Relaxed structures: amorphous Al71Si24Hf5 oxide

A learned potential made each cell by melting and quenching, and DFT then relaxed it at 0 K.

A cell of the glass, with its volume free (Al26Hf2O61Si9), relaxed in r2SCAN+rVV10:
98
Lattice="10.5687 0 0 0 10.5687 0 0 0 10.5687" pbc="T T T"
O 5.968 3.298 0.094
Si 7.604 3.416 0.314
O 2.764 6.836 0.541
O 0.338 5.353 0.565
Si 10.113 0.163 0.739
Si 1.152 6.776 0.738
Al 4.476 6.923 0.803
O 5.746 8.285 0.839
O 0.103 1.644 1.025
Hf 4.229 2.414 1.094
O 5.131 0.471 1.291
O 7.891 2.978 1.823
O 0.653 7.692 1.95
O 2.493 2.778 2.15
O 9.592 9.982 2.053
Al 6.34 7.783 2.511
Al 0.828 2.063 2.584
O 4.801 6.841 2.57
Al 5.508 0.43 3.022
O 5.039 2.285 3.04
Al 2.388 4.285 3.014
O 1.376 0.43 3.198
O 6.44 9.358 3.228
O 2.106 5.956 3.291
O 7.532 6.834 3.27
O 0.783 3.73 3.514
O 9.828 1.661 3.633
Al 1.014 7.454 3.623
Al 10.212 10.447 3.604
O 4.005 4.475 3.681
Hf 8.084 2.664 3.792
Al 3.659 6.609 3.878
O 6.894 1.025 4.049
O 2.664 8.196 3.994
O 8.937 4.51 4.087
Al 2.468 9.963 4.08
O 4.228 10.387 4.091
Si 4.942 3.321 4.316
O 10.398 6.326 4.446
Si 10.492 4.68 4.528
O 0.297 8.988 4.499
Al 8.417 6.316 4.643
Al 7.16 9.932 4.693
O 6.425 3.794 4.801
O 8.807 10.324 5.129
O 4.18 6.29 5.52
O 4.191 2.615 5.592
O 8.586 7.797 5.743
O 2.523 10.561 5.748
Al 4.29 10.039 5.874
O 8.55 2.672 5.959
O 0.483 4.277 5.987
Al 9.855 9.056 5.979
O 6.125 9.763 6.075
O 8.065 5.512 6.307
Al 8.993 1.081 6.425
Al 7.217 3.935 6.597
O 10.488 0.223 6.721
O 3.759 8.525 6.719
O 1.834 6.35 6.771
Si 3.4 6.872 6.776
Al 1.586 0.257 7.138
Si 4.801 2.236 7.06
O 6.363 2.443 7.126
O 4.591 0.612 7.326
Si 0.96 5.065 7.342
Al 8.893 6.843 7.309
O 10.037 8.344 7.595
O 7.99 0.444 7.79
Al 6.218 10.323 7.788
O 10.15 5.627 8.049
O 4.13 3.117 8.235
O 6.365 4.755 8.225
O 3.835 6.739 8.338
O 1.911 9.428 8.267
O 1.908 1.39 8.385
O 1.633 4.119 8.4
Al 3.959 8.508 8.549
O 5.675 8.932 8.726
O 8.286 6.918 9
Al 0.423 8.783 8.985
Al 2.577 2.889 9.197
Si 7.906 0.924 9.388
Al 4.973 4.329 9.403
Al 6.967 5.904 9.428
O 6.347 0.52 9.565
Al 2.304 0.088 9.699
O 8.251 2.455 9.71
Al 9.749 5.872 9.84
O 0.336 7.375 9.949
O 3.662 9.517 10.013
O 8.879 10.557 10.232
O 5.454 5.885 10.323
O 0.713 10.016 10.338
O 3.538 3.93 10.429
O 8.168 4.91 10.436
O 2.986 1.501 10.462
Al 5.385 9.803 10.515

A cell of the glass, with its volume free (Al26Hf2O61Si9), relaxed in r2SCAN+rVV10:
98
Lattice="10.5435 0 0 0 10.5435 0 0 0 10.5435" pbc="T T T"
O 3.957 2.452 0.037
Al 5.789 2.687 0.09
Si 3.084 1.171 0.512
Al 8.129 4.17 0.454
Al 3.675 6.372 0.497
O 1.247 6.533 0.493
Si 5.993 8.205 0.514
O 9.847 4.695 0.683
O 1.512 1.255 0.96
O 5.455 6.673 0.98
Si 9.004 8.447 0.975
O 9.622 9.919 1.013
O 6.303 4.052 1.17
O 5.046 9.296 1.203
O 7.443 8.384 1.273
O 1.691 8.982 1.267
O 6.168 1.432 1.401
Al 0.636 10.379 1.568
O 1.402 3.677 1.729
O 8.635 3.152 1.903
O 3.642 0.978 2.099
Al 6.2 5.528 2.116
O 3.076 6.639 2.149
Al 1.401 7.373 2.11
Al 5.256 0.123 2.228
O 9.842 7.55 2.154
Al 10.219 3.888 2.304
Al 7.262 2.281 2.521
O 7.788 5.956 2.542
O 0.623 0.447 3.212
Hf 2.123 2.048 3.176
Si 9.089 6.505 3.3
O 10.113 5.241 3.45
O 5.105 5.489 3.513
O 8.266 1.349 3.617
Al 3.824 6.755 3.731
O 0.255 2.853 3.844
O 5.948 10.45 3.763
O 6.394 3.046 3.868
O 1.35 7.31 3.872
Al 9.916 1.263 4.11
O 3.31 3.43 4.44
Al 5.049 3.953 4.429
O 4.014 8.304 4.402
O 2.721 0.962 4.744
O 8.844 7.295 4.66
Al 7.784 2.364 5.136
Al 10.355 4.156 5.207
O 8.696 3.806 5.308
O 3.137 5.99 5.301
Si 1.569 6.716 5.35
Si 6.252 10.471 5.336
O 9.395 1.211 5.754
O 0.551 5.619 5.838
O 6.609 1.372 5.924
O 7.232 9.311 5.913
Al 8.499 8.123 6.128
Al 3.668 8.678 6.054
O 4.753 10.267 6.061
Si 3.412 0.712 6.175
Al 2.699 3.49 6.19
O 5.337 4.349 6.155
O 0.98 3.135 6.352
O 1.873 7.908 6.417
Al 4.23 5.836 6.832
O 9.862 9.065 6.842
O 2.66 10.019 6.915
O 3.47 2.086 6.988
O 4.707 7.569 6.995
Al 9.365 0.22 7.157
Al 1.073 9.361 7.394
O 3.173 4.607 7.526
O 7.909 7.143 7.533
O 7.467 3.399 7.562
Si 6.059 4.128 7.678
O 0.476 0.556 7.787
Al 0.665 2.315 7.92
O 5.672 5.668 8.076
Al 6.166 7.377 8.055
O 8.194 0.844 8.253
Si 8.259 2.397 8.626
O 9.775 2.94 8.708
O 5.259 3.308 8.849
O 10.537 5.879 8.807
Al 8.793 6.34 8.913
O 1.285 8.718 9.049
O 1.786 3.006 9.117
Al 3.485 3.59 9.072
O 6.285 8.284 9.489
Al 0.498 7.309 9.662
O 7.737 5.347 9.77
O 3.622 7.654 9.928
O 3.267 0.038 9.971
O 7.535 2.661 10.057
O 9.348 7.743 10.062
Al 2.649 9.002 10.212
O 3.162 4.896 10.262
Hf 1.061 4.514 10.375

A cell of the glass, with its volume free (Al26Hf2O61Si9), relaxed in r2SCAN+rVV10:
98
Lattice="10.4566 0 0 0 10.4566 0 0 0 10.4566" pbc="T T T"
O 6.091 6.53 0.013
O 7.275 8.937 0.189
O 10.427 6.876 0.46
O 6.494 0.785 0.571
O 0.515 4.067 0.606
Al 9.652 5.291 0.551
Al 6.938 5.105 0.694
O 5.944 3.662 0.829
Si 10.354 1.435 0.915
O 8.767 1.823 0.882
Al 4.103 2.956 0.902
Al 5.93 8.029 0.935
O 4.668 9.261 1.162
O 10.118 10.32 1.27
O 3.951 1.206 1.467
Al 0.153 8.529 1.459
Hf 8.061 10.378 1.562
O 8.31 5.601 1.782
O 0.921 2.06 1.997
Si 1.426 3.634 1.958
O 3.008 3.801 1.955
O 8.9 8.497 2.072
Al 4.011 10.269 2.502
O 6.504 7.584 2.577
Al 8.244 7.053 2.78
O 0.897 8.07 3.02
O 0.815 4.545 3.14
O 5.641 5.351 3.422
O 4.061 7.544 3.374
O 7.788 0.524 3.584
O 6.39 2.903 3.658
Si 5.46 6.932 3.767
O 2.888 9.679 3.784
O 4.997 0.322 3.937
Al 2.406 7.828 3.964
O 10.174 10.181 4.108
O 9.475 2.471 4.222
O 9.026 7.107 4.32
Al 6.357 1.358 4.39
Si 9.215 0.921 4.477
Si 6.29 4.274 4.481
Al 10.21 8.47 4.525
Si 1.6 4.787 4.575
O 2.206 6.239 4.663
O 2.547 3.563 4.934
O 7.82 4.858 4.879
O 6.21 7.23 5.15
Si 3.786 10.329 5.052
Al 9.22 3.822 5.295
O 0.308 4.671 5.628
O 1.276 8.426 5.623
O 3.004 1.045 5.72
O 5.438 4.159 5.821
O 4.379 9.234 6.038
O 9.004 0.816 6.106
O 6.462 1.408 6.086
Hf 7.912 6.844 6.179
O 9.142 8.529 6.206
Al 2.859 2.663 6.351
O 8.704 3.213 6.875
Al 7.735 1.717 7.197
O 9.33 5.885 7.206
Si 1.252 8.532 7.226
Al 9.214 9.933 7.166
Al 0.611 5.388 7.325
O 4.272 2.633 7.49
Al 5.697 3.817 7.52
O 2.316 4.964 7.462
O 7.002 5.277 7.587
Al 4.285 8.825 7.712
O 1.938 2.254 7.893
O 0.334 9.783 7.907
O 4.462 7.124 8.028
O 7.075 7.797 8.001
O 2.562 9.082 8.008
O 0.886 7.17 8.056
Al 8.597 4.502 8.158
O 8.005 0.105 8.273
O 6.985 2.749 8.533
O 10.426 4.258 8.601
Al 3.43 5.7 8.567
Al 5.991 6.376 8.598
Si 3.443 2.124 8.822
O 4.943 4.827 8.781
Al 6.976 9.287 8.933
O 5.262 9.704 8.936
Al 1.121 3.165 9.309
Al 1.518 10.307 9.256
O 3.108 0.583 9.43
O 4.867 2.028 9.794
O 0.576 1.437 9.872
O 2.825 3.208 9.938
Al 1.342 7.256 9.851
O 8.276 4.772 9.952
O 2.69 6.275 10.009
Al 6.597 2.361 10.223
Al 4.721 0.279 10.431
O 1.296 8.948 10.439

A cell of the glass, with its volume free (Al26Hf2O61Si9), relaxed in r2SCAN+rVV10:
98
Lattice="10.5925 0 0 0 10.5925 0 0 0 10.5925" pbc="T T T"
Si 6.492 6.64 0.081
Al 2.267 3.798 0.259
O 8.081 6.965 0.297
O 6.519 5.048 0.518
O 2.255 7.923 0.569
O 9.355 1.22 0.746
O 1.554 2.336 0.668
O 5.372 7.384 0.844
O 5.753 1.475 0.894
Al 3.964 8.374 1.139
Al 8.203 4.697 1.153
O 1.878 5.167 1.194
Hf 5.533 3.314 1.261
Al 9.696 7.061 1.486
Si 1.913 6.685 1.677
Al 9.862 10.089 1.688
O 7.556 3.229 1.836
Al 0.944 1.821 2.142
O 9.103 8.565 2.095
Al 8.501 1.831 2.341
O 0.815 10.577 2.335
O 8.863 5.728 2.43
O 3.397 6.879 2.369
O 0.603 7.081 2.485
O 6.239 9.508 2.51
O 3.657 9.588 2.528
O 8.604 0.164 2.777
O 4.314 3.744 2.854
O 10.129 2.504 2.96
O 2.351 1.67 3.236
Al 7.826 9.215 3.173
Al 2.283 10.444 3.271
Al 3.969 5.555 3.386
Si 5.04 9.971 3.461
O 5.005 0.984 3.646
Al 3.885 2.277 3.802
O 5.563 6.018 3.866
O 7.899 2.157 4.173
Al 8.761 6.223 4.16
O 7.801 7.792 4.22
Al 9.501 2.968 4.539
O 2.777 5.48 4.596
O 5.013 9.141 4.843
O 9.876 4.587 4.912
O 2.563 10.235 4.955
O 8.121 10.099 5.186
O 7.685 5.417 5.347
Si 6.101 5.553 5.292
Si 7.952 1.105 5.468
O 5.448 4.052 5.513
O 9.704 7.117 5.539
O 3.555 2.315 5.559
Al 8.426 8.423 5.783
O 9.474 1.751 5.897
Al 2.313 6.083 6.111
Al 3.806 9.161 6.073
Al 2.329 0.893 6.258
Si 4.246 3.512 6.403
Al 9.778 5.574 6.378
O 2.459 7.879 6.419
O 6.818 1.442 6.519
O 5.578 6.447 6.549
O 0.8 10.532 6.833
O 0.862 5.42 6.908
O 1.434 2.285 6.955
O 3.194 4.626 6.979
O 3.531 10.585 7.171
Al 10.451 1.415 7.369
Al 1.353 8.973 7.425
O 8.158 8.318 7.47
Al 1.215 3.87 7.694
O 4.748 8.548 7.743
O 4.815 3.115 7.899
O 8.907 5.45 7.994
Si 5.276 7.04 8.018
Al 6.258 1.967 8.063
O 10.132 3.252 8.09
O 0.142 8.06 8.286
O 9.379 0.771 8.568
O 7.472 3.112 8.697
Si 8.845 3.942 8.842
Al 3.836 4.432 8.849
O 4.256 6.112 8.837
Al 4.019 9.917 8.775
O 5.469 0.633 8.895
O 6.592 6.929 9.033
Hf 8.928 7.314 8.95
O 2.247 9.296 8.955
O 2.092 4.138 9.148
Al 0.974 8.444 9.949
Si 9.103 0.243 10.023
O 7.652 10.145 10.25
O 9.168 4.361 10.355
Al 5.973 0.055 10.508
O 4.093 3.813 10.536
O 10.452 7.109 10.478
O 4.517 9.595 10.494
O 10.281 9.716 10.497
